Relaxed structures: Fm-3m MgS(100) on Pnma GdGaO3(100)

6 cells of MgS(100) on 2 of GdGaO3(100), with [001] along [001]; the film is strained by +2.0% and −2.5% in the plane and +0.4% along its normal. The learned potential PET-MAD placed the film on the substrate, for up to three pairs of terminations. DFT then relaxed up to 6 Å on each side of the interface, with the rest of the substrate held and the rest of the film rigid, and the same atoms of each slab alone.

The interface (28 Ga, 28 Gd, 42 Mg, 84 O and 42 S atoms), relaxed in r2SCAN+rVV10:
224
Lattice="5.2852 0 0 0 15.1567 0 0 0 50.4" pbc="T T F"
O 3.55 0.148 7.083
O 3.549 3.644 7.08
O 3.55 7.726 7.083
O 3.549 11.223 7.08
O 0.559 1.896 7.693
Gd 2.801 5.686 7.711
O 0.559 9.474 7.693
Gd 2.801 13.264 7.711
Ga 5.169 0.131 8.047
Ga 5.168 3.662 8.046
O 4.969 5.684 8.044
Ga 5.169 7.709 8.047
Ga 5.168 11.24 8.046
O 4.969 13.263 8.044
Gd 2.694 1.897 8.171
Gd 2.694 9.476 8.171
O 1.566 4.185 9.012
O 1.566 7.183 9.012
O 1.566 11.763 9.012
O 1.566 14.762 9.012
O 4.279 0.395 9.715
O 4.276 3.39 9.712
O 4.279 7.973 9.715
O 4.276 10.969 9.712
Gd 0.147 5.684 10.328
Gd 0.147 13.263 10.328
O 2.079 1.895 10.483
O 2.079 9.474 10.483
Ga 2.631 0.022 10.681
Ga 2.631 3.769 10.682
Ga 2.631 7.6 10.681
Ga 2.631 11.347 10.682
O 3.182 5.684 10.81
O 3.182 13.262 10.81
Gd 5.202 1.895 11.095
Gd 5.202 9.473 11.095
O 1.068 4.203 11.817
O 1.069 7.164 11.818
O 1.068 11.782 11.817
O 1.069 14.742 11.818
O 3.69 0.392 12.354
O 3.69 3.397 12.354
O 3.69 7.971 12.354
O 3.69 10.975 12.354
Gd 2.554 5.684 13.111
Gd 2.554 13.262 13.111
O 0.527 1.895 13.293
O 0.527 9.473 13.293
Ga 0 0 13.459
Ga 0 3.789 13.459
Ga 0 7.578 13.459
Ga 0 11.367 13.459
O 4.758 5.684 13.625
O 4.758 13.262 13.625
Gd 2.731 1.895 13.807
Gd 2.731 9.473 13.807
O 1.595 4.181 14.564
O 1.595 7.186 14.564
O 1.595 11.76 14.564
O 1.595 14.764 14.564
O 4.238 0.392 15.118
O 4.238 3.397 15.118
O 4.238 7.971 15.118
O 4.238 10.975 15.118
Gd 0.088 5.684 15.875
Gd 0.088 13.262 15.875
O 2.115 1.895 16.057
O 2.115 9.473 16.057
Ga 2.643 0 16.223
Ga 2.643 3.789 16.223
Ga 2.643 7.578 16.223
Ga 2.643 11.367 16.223
O 3.17 5.684 16.389
O 3.17 13.262 16.389
Gd 5.197 1.895 16.571
Gd 5.197 9.473 16.571
O 1.048 4.181 17.328
O 1.048 7.186 17.328
O 1.048 11.76 17.328
O 1.048 14.764 17.328
O 3.69 0.392 17.882
O 3.69 3.397 17.882
O 3.69 7.971 17.882
O 3.69 10.975 17.882
Gd 2.554 5.684 18.64
Gd 2.554 13.262 18.64
O 0.527 1.895 18.822
O 0.527 9.473 18.822
Ga 0 0 18.988
Ga 0 3.789 18.988
Ga 0 7.578 18.988
Ga 0 11.367 18.988
O 4.758 5.684 19.153
O 4.758 13.262 19.153
Gd 2.731 1.895 19.335
Gd 2.731 9.473 19.335
O 1.595 4.181 20.093
O 1.595 7.186 20.093
O 1.595 11.76 20.093
O 1.595 14.764 20.093
O 4.238 3.333 20.623
O 4.238 8.035 20.623
O 4.225 0.329 20.702
O 4.225 11.039 20.702
Gd 0.109 5.684 21.343
Gd 0.067 13.262 21.404
O 2.131 1.849 21.629
O 2.131 9.519 21.63
Ga 2.678 3.755 21.692
O 3.182 5.684 21.727
Ga 2.678 7.613 21.692
Ga 2.625 11.394 21.845
Ga 2.625 15.13 21.845
O 3.163 13.263 22.121
Gd 5.176 1.846 22.152
Gd 5.176 9.522 22.153
O 1.075 4.142 22.674
O 1.075 7.226 22.675
O 0.983 11.765 22.915
O 0.983 14.759 22.915
O 3.711 3.42 23.408
O 3.711 7.949 23.409
O 3.703 0.427 23.587
O 3.703 10.942 23.587
Gd 2.663 5.684 23.942
Ga 0.16 3.946 24.314
Ga 0.16 7.422 24.315
O 0.42 2.043 24.424
O 4.782 5.684 24.407
O 0.419 9.325 24.425
Gd 2.462 13.263 24.406
Ga 5.28 0.016 24.645
Ga 5.279 11.353 24.647
Gd 2.597 2.044 24.971
Gd 2.596 9.325 24.972
O 4.666 13.264 25.147
O 1.706 4.265 25.344
O 1.705 7.102 25.345
O 1.66 0.001 25.523
O 1.66 11.369 25.523
Mg 1.595 5.683 26.869
S 4.314 0.73 27.114
S 4.315 10.644 27.111
Mg 4.52 13.266 27.296
Mg 1.66 0.472 27.563
S 4.367 5.688 27.567
Mg 1.661 10.902 27.562
S 1.831 2.967 27.788
S 1.832 8.409 27.786
S 1.812 13.265 27.842
Mg 4.517 3.183 27.938
Mg 4.519 8.192 27.937
Mg 4.412 5.689 30.235
S 4.437 13.266 30.203
S 1.766 0.62 30.319
Mg 1.815 3.168 30.309
S 1.776 5.689 30.331
Mg 1.815 8.209 30.308
S 1.766 10.755 30.319
Mg 1.796 13.265 30.323
Mg 4.398 0.585 30.401
S 4.447 3.107 30.358
S 4.448 8.27 30.357
Mg 4.398 10.791 30.402
Mg 1.782 0.636 32.926
S 4.425 0.636 32.926
S 1.782 3.162 32.926
Mg 4.425 3.162 32.926
Mg 1.782 5.688 32.926
S 4.425 5.688 32.926
S 1.782 8.214 32.926
Mg 4.425 8.214 32.926
Mg 1.782 10.74 32.926
S 4.425 10.74 32.926
S 1.782 13.267 32.926
Mg 4.425 13.267 32.926
S 1.782 0.636 35.527
Mg 4.425 0.636 35.527
Mg 1.782 3.162 35.527
S 4.425 3.162 35.527
S 1.782 5.688 35.527
Mg 4.425 5.688 35.527
Mg 1.782 8.214 35.527
S 4.425 8.214 35.527
S 1.782 10.74 35.527
Mg 4.425 10.74 35.527
Mg 1.782 13.267 35.527
S 4.425 13.267 35.527
Mg 1.782 0.636 38.127
S 4.425 0.636 38.127
S 1.782 3.162 38.127
Mg 4.425 3.162 38.127
Mg 1.782 5.688 38.127
S 4.425 5.688 38.127
S 1.782 8.214 38.127
Mg 4.425 8.214 38.127
Mg 1.782 10.74 38.127
S 4.425 10.74 38.127
S 1.782 13.267 38.127
Mg 4.425 13.267 38.127
S 1.782 0.634 40.696
S 4.425 3.16 40.696
S 1.782 5.686 40.696
S 4.425 8.212 40.696
S 1.782 10.738 40.696
S 4.425 13.264 40.696
Mg 4.428 0.634 40.777
Mg 1.785 3.161 40.777
Mg 4.428 5.687 40.777
Mg 1.785 8.213 40.777
Mg 4.428 10.739 40.777
Mg 1.785 13.265 40.777
Mg 1.782 0.634 43.206
Mg 4.425 3.16 43.206
Mg 1.782 5.686 43.206
Mg 4.425 8.213 43.206
Mg 1.782 10.739 43.206
Mg 4.425 13.265 43.206
S 4.425 0.633 43.393
S 1.783 3.159 43.393
S 4.425 5.685 43.393
S 1.783 8.212 43.393
S 4.425 10.738 43.393
S 1.783 13.264 43.393

The strained slab of Fm-3m MgS(100) alone (42 Mg and 42 S atoms), relaxed in r2SCAN+rVV10:
84
Lattice="5.2852 0 0 0 15.1567 0 0 0 28.8" pbc="T T F"
S 4.419 0.636 6.52
S 1.776 3.162 6.52
S 4.419 5.688 6.52
S 1.776 8.214 6.52
S 4.419 10.74 6.52
S 1.776 13.266 6.52
Mg 1.776 0.636 6.711
Mg 4.418 3.162 6.711
Mg 1.776 5.688 6.711
Mg 4.418 8.214 6.711
Mg 1.776 10.74 6.711
Mg 4.418 13.266 6.711
S 1.776 0.637 9.217
Mg 4.419 0.637 9.151
Mg 1.776 3.163 9.151
S 4.419 3.163 9.217
S 1.776 5.689 9.217
Mg 4.419 5.689 9.151
Mg 1.776 8.216 9.151
S 4.419 8.215 9.217
S 1.776 10.742 9.217
Mg 4.419 10.742 9.151
Mg 1.776 13.268 9.151
S 4.419 13.268 9.217
Mg 1.776 0.64 11.799
S 4.419 0.64 11.799
S 1.776 3.166 11.799
Mg 4.419 3.166 11.799
Mg 1.776 5.692 11.799
S 4.419 5.692 11.799
S 1.776 8.219 11.799
Mg 4.419 8.219 11.799
Mg 1.776 10.745 11.799
S 4.419 10.745 11.799
S 1.776 13.271 11.799
Mg 4.419 13.271 11.799
S 1.776 0.64 14.4
Mg 4.419 0.64 14.4
Mg 1.776 3.166 14.4
S 4.419 3.166 14.4
S 1.776 5.692 14.4
Mg 4.419 5.692 14.4
Mg 1.776 8.219 14.4
S 4.419 8.219 14.4
S 1.776 10.745 14.4
Mg 4.419 10.745 14.4
Mg 1.776 13.271 14.4
S 4.419 13.271 14.4
Mg 1.776 0.64 17
S 4.419 0.64 17
S 1.776 3.166 17
Mg 4.419 3.166 17
Mg 1.776 5.692 17
S 4.419 5.692 17
S 1.776 8.219 17
Mg 4.419 8.219 17
Mg 1.776 10.745 17
S 4.419 10.745 17
S 1.776 13.271 17
Mg 4.419 13.271 17
S 1.776 0.638 19.569
Mg 4.422 0.639 19.65
Mg 1.779 3.165 19.65
S 4.418 3.164 19.569
S 1.776 5.69 19.569
Mg 4.422 5.691 19.65
Mg 1.779 8.217 19.65
S 4.418 8.216 19.569
S 1.776 10.742 19.569
Mg 4.422 10.743 19.65
Mg 1.779 13.269 19.65
S 4.418 13.269 19.569
Mg 1.776 0.638 22.079
Mg 4.419 3.165 22.079
Mg 1.776 5.691 22.079
Mg 4.419 8.217 22.079
Mg 1.776 10.743 22.079
Mg 4.419 13.269 22.079
S 4.419 0.637 22.266
S 1.777 3.163 22.266
S 4.419 5.69 22.266
S 1.777 8.216 22.266
S 4.419 10.742 22.266
S 1.777 13.268 22.266
